Relaxed crystal structures

Zr8GeSi7 (P-1), relaxed in r2SCAN:
{"group": "P-1", "cell": {"a": 8.811, "b": 8.818, "c": 9.293, "alpha": 110.28, "beta": 110.24, "gamma": 105.66}, "sites": [["Zr", "2i", 0.0372, 0.2127, 0.3753], ["Zr", "2i", 0.0887, 0.4082, 0.1271], ["Zr", "2i", 0.1609, 0.8391, 0.3764], ["Zr", "2i", 0.213, 0.0377, 0.1248], ["Zr", "2i", 0.2874, 0.4606, 0.8728], ["Zr", "2i", 0.3376, 0.6609, 0.6244], ["Zr", "2i", 0.4116, 0.0882, 0.8751], ["Zr", "2i", 0.4603, 0.2873, 0.6233], ["Ge", "2i", 0.2627, 0.7175, 0.1248], ["Si", "2i", 0.0152, 0.4727, 0.6251], ["Si", "2i", 0.0979, 0.1401, 0.875], ["Si", "2i", 0.1521, 0.1092, 0.625], ["Si", "2i", 0.2351, 0.7786, 0.8723], ["Si", "2i", 0.3483, 0.3901, 0.3751], ["Si", "2i", 0.4023, 0.3595, 0.1251], ["Si", "2i", 0.4874, 0.0311, 0.3777]]}

Zr8SnSi7 (P-1), relaxed in r2SCAN:
{"group": "P-1", "cell": {"a": 8.884, "b": 8.9, "c": 9.402, "alpha": 110.28, "beta": 110.13, "gamma": 105.73}, "sites": [["Zr", "2i", 0.0382, 0.2121, 0.3762], ["Zr", "2i", 0.0927, 0.3987, 0.1354], ["Zr", "2i", 0.1579, 0.8425, 0.3822], ["Zr", "2i", 0.2133, 0.0406, 0.1241], ["Zr", "2i", 0.2883, 0.4536, 0.8651], ["Zr", "2i", 0.3373, 0.658, 0.6235], ["Zr", "2i", 0.409, 0.088, 0.8755], ["Zr", "2i", 0.4526, 0.2877, 0.6178], ["Sn", "2i", 0.2591, 0.7117, 0.1241], ["Si", "2i", 0.0148, 0.4723, 0.6241], ["Si", "2i", 0.0969, 0.1397, 0.874], ["Si", "2i", 0.1514, 0.1076, 0.6253], ["Si", "2i", 0.236, 0.7808, 0.8668], ["Si", "2i", 0.3511, 0.3901, 0.3764], ["Si", "2i", 0.4014, 0.3589, 0.1246], ["Si", "2i", 0.4923, 0.0381, 0.3821]]}

Hf8GeSi7 (P-1), relaxed in r2SCAN:
{"group": "P-1", "cell": {"a": 8.646, "b": 8.655, "c": 9.209, "alpha": 110.17, "beta": 110.13, "gamma": 105.47}, "sites": [["Hf", "2i", 0.0371, 0.2121, 0.3753], ["Hf", "2i", 0.088, 0.4071, 0.1276], ["Hf", "2i", 0.1616, 0.8396, 0.3767], ["Hf", "2i", 0.2132, 0.0384, 0.1248], ["Hf", "2i", 0.2873, 0.4596, 0.8724], ["Hf", "2i", 0.3369, 0.6606, 0.6244], ["Hf", "2i", 0.4122, 0.0884, 0.8752], ["Hf", "2i", 0.46, 0.2879, 0.6229], ["Ge", "2i", 0.2616, 0.7153, 0.1248], ["Si", "2i", 0.0144, 0.4712, 0.6251], ["Si", "2i", 0.0966, 0.1393, 0.8749], ["Si", "2i", 0.1533, 0.1098, 0.625], ["Si", "2i", 0.2359, 0.7799, 0.8724], ["Si", "2i", 0.3472, 0.3893, 0.3752], ["Si", "2i", 0.4035, 0.3603, 0.125], ["Si", "2i", 0.488, 0.0323, 0.3776]]}

Ti8SnSi7 (P-1), relaxed in r2SCAN:
{"group": "P-1", "cell": {"a": 8.306, "b": 8.322, "c": 8.964, "alpha": 110.15, "beta": 109.95, "gamma": 105.23}, "sites": [["Ti", "2i", 0.0378, 0.2114, 0.3769], ["Ti", "2i", 0.0902, 0.3902, 0.1387], ["Ti", "2i", 0.1602, 0.846, 0.3849], ["Ti", "2i", 0.2149, 0.0413, 0.123], ["Ti", "2i", 0.2873, 0.4504, 0.8613], ["Ti", "2i", 0.3353, 0.6552, 0.6227], ["Ti", "2i", 0.4107, 0.0896, 0.8754], ["Ti", "2i", 0.4513, 0.2885, 0.6166], ["Sn", "2i", 0.2531, 0.7015, 0.1232], ["Si", "2i", 0.012, 0.4678, 0.6237], ["Si", "2i", 0.092, 0.136, 0.8734], ["Si", "2i", 0.1551, 0.1098, 0.6253], ["Si", "2i", 0.2396, 0.7851, 0.8665], ["Si", "2i", 0.3479, 0.3859, 0.3767], ["Si", "2i", 0.4046, 0.361, 0.1241], ["Si", "2i", 0.4943, 0.042, 0.3815]]}
